Relaxed point defects in InSb (F-43m)

Each is one defect in a periodic cell, named by the atoms that it adds and removes. Nearby atoms may have rearranged, and its site needn't be the most stable one. Unless it was free, the lattice is the bulk crystal's, which may come from another functional.

Sn in place of one Sb atom (In64Sb63Sn, charge -1), relaxed in r2SCAN:
128
Lattice="-13.1124 0 13.1124 0 13.1124 13.1124 -13.1124 13.1124 0" pbc="T T T"
In -6.548 3.276 3.277
In -9.837 6.565 3.276
In -13.118 9.854 3.285
In -16.371 13.107 3.284
Sb -4.913 4.922 4.92
Sb -8.193 8.203 4.919
Sb -11.457 11.477 4.915
Sb -14.757 14.771 4.923
In -13.116 13.109 6.537
In -9.837 3.276 6.566
In -13.116 6.556 6.563
In -6.559 6.557 6.554
In -16.39 9.832 6.557
In -9.844 9.837 6.554
In -19.667 13.107 6.56
In -16.394 16.387 6.559
Sb -8.192 4.922 8.2
Sb -11.471 8.197 8.195
Sb -4.917 8.197 8.196
Sb -14.748 11.475 8.194
Sb -8.192 11.472 8.189
Sb -18.03 14.752 8.196
Sb -11.475 14.752 8.182
Sb -14.753 18.034 8.191
In -16.389 6.551 9.837
In -9.842 6.557 9.834
In -19.669 9.831 9.835
In -13.115 9.829 9.833
In -6.557 9.838 9.836
In -16.394 13.108 9.832
In -9.836 13.115 9.825
In -19.668 16.385 9.834
In -13.11 16.389 9.826
In -16.387 19.669 9.836
In -13.112 3.278 9.861
In -22.943 13.106 9.856
Sb -11.449 4.917 11.476
Sb -14.747 8.19 11.479
Sb -8.191 8.192 11.47
Sb -18.032 11.475 11.477
Sb -11.471 11.472 11.471
Sb -4.911 11.472 11.471
Sb -8.192 14.75 11.472
Sb -21.306 14.77 11.471
Sb -14.754 14.753 11.471
Sb -18.033 18.034 11.47
Sb -11.475 18.033 11.472
Sb -14.753 21.314 11.472
In -16.365 3.279 13.112
In -13.112 6.533 13.113
In -19.663 6.557 13.109
In -16.392 9.829 13.11
In -9.835 9.826 13.114
In -22.942 9.853 13.109
In -19.69 13.109 13.109
In -13.115 13.109 13.111
In -6.545 13.115 13.115
In -22.98 16.35 13.148
In -16.399 16.389 13.115
In -9.831 16.393 13.11
In -19.667 19.67 13.12
In -13.109 19.678 13.116
In -16.388 22.949 13.122
In -26.18 13.148 13.158
Sb -21.307 18.029 14.729
Sb -14.749 24.589 14.736
Sb -14.75 4.917 14.776
Sb -18.031 8.197 14.754
Sb -11.472 8.185 14.752
Sb -21.311 11.476 14.769
Sb -14.754 11.471 14.754
Sb -8.191 11.472 14.75
Sn -24.587 14.764 14.752
Sb -18.042 14.752 14.75
Sb -11.473 14.752 14.752
Sb -4.903 14.753 14.755
Sb -14.753 18.033 14.751
Sb -8.193 18.033 14.754
Sb -18.028 21.309 14.75
Sb -11.474 21.323 14.754
In -22.991 13.15 16.346
In -16.392 6.558 16.383
In -19.671 9.837 16.382
In -13.111 9.826 16.39
In -16.4 13.114 16.389
In -9.832 13.109 16.393
In -26.194 16.348 16.358
In -19.693 16.39 16.392
In -13.115 16.392 16.394
In -22.947 19.641 16.389
In -16.396 19.669 16.395
In -19.668 22.94 16.395
Sb -14.755 8.191 18.033
Sb -18.035 11.472 18.033
Sb -11.475 11.472 18.033
Sb -21.313 14.729 18.024
Sb -14.753 14.749 18.033
Sb -8.193 14.753 18.033
Sb -24.608 18.027 18.027
Sb -18.034 18.022 18.026
Sb -11.472 18.032 18.033
Sb -21.314 21.298 18.024
Sb -14.749 21.307 18.028
Sb -18.028 24.586 18.027
In -22.945 16.39 19.643
In -16.388 9.838 19.667
In -19.67 13.123 19.666
In -13.11 13.115 19.679
In -16.394 16.392 19.673
In -26.216 19.668 19.668
In -19.67 19.664 19.667
In -22.943 22.94 19.67
Sb -14.754 11.472 21.314
Sb -18.029 14.748 21.308
Sb -11.471 14.752 21.323
Sb -21.312 18.023 21.303
Sb -14.746 18.021 21.314
Sb -24.587 21.308 21.308
Sb -18.029 21.304 21.308
Sb -21.311 24.586 21.31
In -19.665 16.392 22.943
In -22.943 19.669 22.941
In -26.216 22.948 22.948
In -16.387 13.124 22.95
Sb -14.744 14.729 24.594
Sb -18.025 18.023 24.59
Sb -21.31 21.307 24.589
Sb -24.603 24.587 24.589

Sn in place of one Sb atom (In64Sb63Sn, atomic moments summing to 0.6 μB), relaxed in r2SCAN:
128
Lattice="-13.1124 0 13.1124 0 13.1124 13.1124 -13.1124 13.1124 0" pbc="T T T"
In -6.552 3.278 3.273
In -9.838 6.566 3.275
In -13.117 9.856 3.283
In -16.377 13.111 3.276
Sb -4.915 4.916 4.917
Sb -8.193 8.196 4.919
Sb -11.455 11.472 4.918
Sb -14.747 14.761 4.913
In -13.111 13.111 6.542
In -9.839 3.278 6.561
In -3.277 3.277 6.555
In -13.116 6.558 6.56
In -6.557 6.558 6.555
In -16.389 9.835 6.555
In -9.839 9.836 6.556
Sb -8.195 4.916 8.198
Sb -11.473 8.195 8.194
Sb -4.917 8.194 8.195
Sb -14.748 11.473 8.194
Sb -8.193 11.47 8.191
Sb -18.03 14.745 8.196
Sb -11.472 14.752 8.185
Sb -14.751 18.028 8.193
In -6.558 3.277 9.836
In -16.39 6.555 9.835
In -9.839 6.563 9.83
In -3.277 6.558 9.835
In -19.67 9.835 9.836
In -13.113 9.833 9.834
In -6.557 9.84 9.835
In -22.949 13.111 9.849
In -16.39 13.111 9.835
In -9.834 13.116 9.827
In -13.108 16.39 9.83
In -13.116 3.281 9.856
Sb -11.455 4.919 11.473
Sb -14.749 8.192 11.475
Sb -8.193 8.191 11.471
Sb -18.031 11.473 11.477
Sb -11.471 11.473 11.471
Sb -4.912 11.471 11.471
Sb -8.193 14.75 11.471
Sb -21.312 14.76 11.478
Sb -14.751 14.752 11.473
Sb -18.031 18.028 11.473
Sb -11.473 18.032 11.473
Sb -14.753 21.308 11.471
In -16.37 3.28 13.107
In -13.113 6.546 13.111
In -19.665 6.558 13.109
In -6.552 6.563 13.116
In -16.391 9.833 13.112
In -9.834 9.833 13.113
In -3.278 9.836 13.116
In -22.941 9.856 13.108
In -26.187 13.15 13.15
In -19.683 13.111 13.115
In -13.113 13.112 13.112
In -6.549 13.116 13.112
In -22.981 16.372 13.147
In -16.394 16.39 13.117
In -9.832 16.394 13.11
In -13.108 19.679 13.116
Sb -8.193 11.473 14.75
Sb -4.907 14.753 14.749
Sb -21.306 18.03 14.734
Sb -14.753 24.584 14.734
Sb -14.752 4.918 14.768
Sb -18.03 8.195 14.751
Sb -11.473 8.189 14.751
Sb -21.307 11.472 14.77
Sb -14.753 11.472 14.753
Sn -24.586 14.75 14.751
Sb -18.039 14.752 14.753
Sb -11.473 14.752 14.752
Sb -14.751 18.032 14.751
Sb -8.195 18.032 14.752
Sb -18.028 21.307 14.752
Sb -11.473 21.322 14.752
In -16.394 6.563 16.386
In -19.669 9.836 16.387
In -13.112 9.833 16.39
In -6.556 9.833 16.391
In -16.397 13.116 16.391
In -9.834 13.112 16.391
In -22.985 13.15 16.354
In -26.191 16.372 16.356
In -19.689 16.391 16.395
In -13.114 16.393 16.393
In -22.945 19.657 16.39
In -16.394 19.67 16.394
Sb -14.753 8.191 18.032
Sb -18.033 11.47 18.032
Sb -11.475 11.473 18.032
Sb -21.308 14.727 18.028
Sb -14.753 14.75 18.032
Sb -8.195 14.753 18.03
Sb -24.602 18.03 18.03
Sb -18.033 18.024 18.028
Sb -11.473 18.032 18.03
Sb -21.309 21.304 18.028
Sb -14.749 21.306 18.028
Sb -18.028 24.585 18.027
In -22.942 16.391 19.647
In -13.107 6.562 19.671
In -16.389 9.84 19.668
In -9.834 9.833 19.669
In -19.667 13.121 19.67
In -13.112 13.116 19.676
In -6.557 13.11 19.668
In -16.394 16.392 19.672
In -19.669 19.667 19.668
Sb -14.754 11.471 21.312
Sb -18.029 14.748 21.308
Sb -11.475 14.752 21.318
Sb -21.309 18.024 21.304
Sb -14.749 18.024 21.311
Sb -24.585 21.307 21.308
Sb -18.029 21.306 21.308
Sb -21.311 24.585 21.309
In -16.39 13.122 22.946
In -19.665 16.392 22.943
In -22.943 19.67 22.943
In -26.22 22.948 22.946
Sb -14.748 14.729 24.588
Sb -18.026 18.024 24.587
Sb -21.31 21.306 24.588
Sb -24.604 24.583 24.585

Zn in place of one In atom (In63Sb64Zn, charge -1), relaxed in r2SCAN:
128
Lattice="-13.1124 0 13.1124 0 13.1124 13.1124 -13.1124 13.1124 0" pbc="T T T"
Sb -4.917 4.919 4.917
Sb -8.196 8.199 4.917
Sb -11.478 11.478 4.896
Sb -14.754 14.753 4.9
In -9.844 9.847 6.544
In -13.114 13.113 6.538
In -16.384 16.386 6.548
In -6.556 6.559 6.556
Sb -8.196 4.919 8.196
Sb -11.468 8.197 8.193
Sb -4.916 8.199 8.196
Sb -14.751 11.475 8.19
Sb -8.194 11.47 8.195
Sb -18.031 14.758 8.195
Sb -11.475 14.751 8.189
Sb -14.756 18.033 8.197
In -9.842 6.549 9.842
In -13.115 9.831 9.832
In -6.544 9.846 9.844
In -16.393 13.11 9.832
In -9.832 13.115 9.831
In -19.678 16.386 9.844
In -13.109 16.394 9.832
In -16.379 19.685 9.845
Sb -11.474 4.902 11.473
Sb -14.75 8.191 11.475
Sb -8.193 8.197 11.468
Sb -18.035 11.475 11.475
Sb -11.472 11.472 11.472
Sb -4.895 11.476 11.478
Sb -21.325 14.753 11.475
Sb -14.753 14.754 11.472
Sb -8.19 14.751 11.474
Sb -18.028 18.034 11.469
Sb -11.474 18.037 11.475
Sb -14.745 21.333 11.477
In -13.113 6.538 13.112
In -16.393 9.832 13.11
In -9.832 9.831 13.115
In -19.687 13.113 13.113
In -13.113 13.112 13.113
In -6.54 13.111 13.112
In -22.996 16.344 13.143
In -16.393 16.394 13.116
In -9.832 16.393 13.11
In -19.672 19.667 13.117
In -13.112 19.688 13.114
Zn -13.111 26.209 13.114
In -16.347 22.99 13.151
Sb -24.694 14.653 14.644
Sb -21.324 18.014 14.739
Sb -18.019 21.317 14.741
Sb -14.66 24.688 14.659
Sb -14.753 4.901 14.75
Sb -18.032 8.197 14.757
Sb -11.475 8.19 14.75
Sb -21.329 11.481 14.751
Sb -14.753 11.472 14.754
Sb -8.191 11.474 14.751
Sb -18.035 14.751 14.751
Sb -11.472 14.754 14.754
Sb -4.903 14.751 14.751
Sb -14.75 18.036 14.752
Sb -8.196 18.033 14.757
Sb -11.478 21.334 14.75
In -22.997 13.152 16.343
In -26.198 16.344 16.342
In -16.383 6.549 16.383
In -19.68 9.847 16.382
In -13.11 9.831 16.393
In -16.393 13.116 16.395
In -9.832 13.11 16.394
In -19.679 16.391 16.392
In -13.116 16.393 16.395
In -6.548 16.386 16.382
In -22.947 19.658 16.39
In -16.393 19.675 16.393
In -9.845 19.684 16.381
In -19.662 22.943 16.391
In -13.154 22.99 16.352
In -16.352 26.194 16.35
Sb -14.757 8.197 18.032
Sb -18.029 11.47 18.032
Sb -11.474 11.474 18.035
Sb -21.322 14.738 18.015
Sb -14.75 14.75 18.037
Sb -8.195 14.758 18.031
Sb -24.599 18.013 18.013
Sb -18.028 18.026 18.029
Sb -11.469 18.033 18.03
Sb -21.309 21.306 18.028
Sb -14.743 21.316 18.022
Sb -18.02 24.594 18.018
In -13.109 6.553 19.664
In -16.38 9.847 19.682
In -19.669 13.118 19.668
In -13.112 13.111 19.688
In -22.946 16.391 19.658
In -16.392 16.39 19.679
In -9.843 16.385 19.678
In -19.669 19.666 19.669
In -13.117 19.666 19.672
In -22.944 22.944 19.675
In -16.393 22.944 19.663
In -19.668 26.221 19.669
Sb -14.744 11.475 21.332
Sb -18.014 14.736 21.322
Sb -11.472 14.751 21.326
Sb -21.308 18.026 21.309
Sb -14.738 18.013 21.324
Sb -24.593 21.314 21.315
Sb -18.028 21.306 21.31
Sb -21.317 24.594 21.319
In -19.658 16.389 22.945
In -22.942 19.674 22.945
In -16.391 19.657 22.947
In -19.675 22.943 22.947
In -16.342 13.146 22.995
In -13.143 16.342 22.995
In -26.18 22.987 22.989
In -22.984 26.194 22.988
Sb -18.014 18.014 24.599
Sb -21.318 21.319 24.598
Sb -14.645 14.649 24.693
Sb -24.676 24.687 24.68
In -16.345 16.342 26.194
In -19.666 19.667 26.221
In -22.987 22.991 26.191

One In vacancy (In31Sb32, net moment 1 μB), relaxed in r2SCAN+rVV10:
63
Lattice="0 13.0424 0 -13.0424 0 0 -13.0424 13.0424 13.0424" pbc="T T T"
In -6.521 0 0
In -6.521 6.521 0
In 0 6.521 0
In -9.878 3.164 0.07
In -3.164 9.878 0.07
Sb -11.661 1.381 1.381
Sb -1.381 11.661 1.381
Sb -4.859 1.623 1.623
Sb -8.176 4.866 1.619
Sb -1.623 4.859 1.623
Sb -11.42 8.183 1.623
Sb -4.866 8.176 1.619
Sb -8.183 11.42 1.623
In -12.972 3.164 3.164
In -6.519 3.247 3.247
In -9.796 6.524 3.247
In -3.247 6.519 3.247
In -6.524 9.796 3.247
In -13.112 9.878 3.164
In -3.164 12.972 3.164
In -9.878 13.112 3.164
Sb -11.423 4.866 4.866
Sb -4.887 4.887 4.887
Sb -14.661 8.176 4.866
Sb -8.155 8.155 4.887
Sb -11.42 11.42 4.859
Sb -4.866 11.423 4.866
Sb -14.665 14.665 4.859
Sb -8.176 14.661 4.866
In -13.042 6.521 6.521
In -6.521 6.521 6.521
In -16.289 9.796 6.524
In -9.796 9.796 6.519
In -13.042 13.042 6.521
In -6.521 13.042 6.521
In -16.289 16.289 6.519
In -9.796 16.289 6.524
Sb -17.93 8.155 8.155
Sb -11.423 8.176 8.176
Sb -14.665 11.42 8.183
Sb -8.176 11.423 8.176
Sb -17.909 14.661 8.176
Sb -11.42 14.665 8.183
Sb -14.661 17.909 8.176
Sb -8.155 17.93 8.155
In -19.561 9.796 9.796
In -19.566 16.289 9.796
In -16.289 19.566 9.796
In -9.796 19.561 9.796
In -12.972 9.878 9.878
In -9.878 12.972 9.878
In -16.207 13.112 9.878
In -13.112 16.207 9.878
Sb -17.901 11.42 11.42
Sb -21.226 14.665 11.42
Sb -17.909 17.909 11.423
Sb -11.42 17.901 11.42
Sb -21.218 21.218 11.423
Sb -14.665 21.226 11.42
Sb -11.661 11.661 11.661
Sb -14.424 14.424 11.661
In -16.207 16.207 12.972
In -22.92 22.92 12.972
